Relaxed structures from a DFT study of the recoil ejection of As from the surface of bare GaAs(110)

They can include metastable forms, forms that only their symmetry keeps from distorting, and reference structures, such as a clean host or a free molecule. Many lattices were held, and may come from another functional. Learned potentials proposed many of the starting structures, and made any amorphous part.

A slab (30 As and 30 Ga atoms), relaxed in r2SCAN with the first 24 atoms held:
60
Lattice="11.9803 0 0 0 11.2952 0 0 0 22.5" pbc="T T F"
As 1.997 1.584 2
As 5.99 1.583 2
As 9.984 1.584 2
As 1.997 7.231 2
As 5.99 7.231 2
As 9.984 7.231 2
Ga 0 0.397 2.671
Ga 3.993 0.396 2.671
Ga 7.987 0.396 2.671
Ga 0 6.044 2.671
Ga 3.993 6.044 2.671
Ga 7.987 6.044 2.671
Ga 1.996 2.787 4.159
Ga 5.99 2.787 4.159
Ga 9.984 2.787 4.159
As 0 4.211 4.239
As 3.993 4.21 4.238
As 7.987 4.21 4.238
Ga 1.997 8.434 4.158
Ga 5.99 8.434 4.159
Ga 9.984 8.434 4.158
As 0 9.858 4.238
As 3.994 9.858 4.238
As 7.987 9.858 4.238
Ga 0 0 6.238
Ga 3.993 0 6.238
Ga 7.987 0 6.238
As 1.997 1.441 6.246
As 5.99 1.441 6.247
As 9.984 1.441 6.247
Ga 0 5.648 6.238
Ga 3.993 5.647 6.238
Ga 7.987 5.648 6.238
As 1.997 7.088 6.247
As 5.99 7.089 6.247
As 9.984 7.088 6.247
Ga 1.997 2.798 8.334
Ga 5.99 2.798 8.334
Ga 9.984 2.798 8.334
As 0 4.22 8.254
As 3.993 4.22 8.253
As 7.987 4.219 8.253
Ga 1.997 8.445 8.333
Ga 5.99 8.445 8.333
Ga 9.984 8.446 8.334
As 0 9.867 8.253
As 3.993 9.867 8.253
As 7.987 9.867 8.253
Ga 0 0.4 9.839
Ga 3.994 0.4 9.839
Ga 7.987 0.4 9.839
Ga 0 6.048 9.839
Ga 3.994 6.048 9.839
Ga 7.987 6.047 9.839
As 1.997 1.592 10.503
As 5.99 1.592 10.503
As 9.983 1.593 10.503
As 1.997 7.24 10.502
As 5.99 7.24 10.503
As 9.984 7.24 10.504
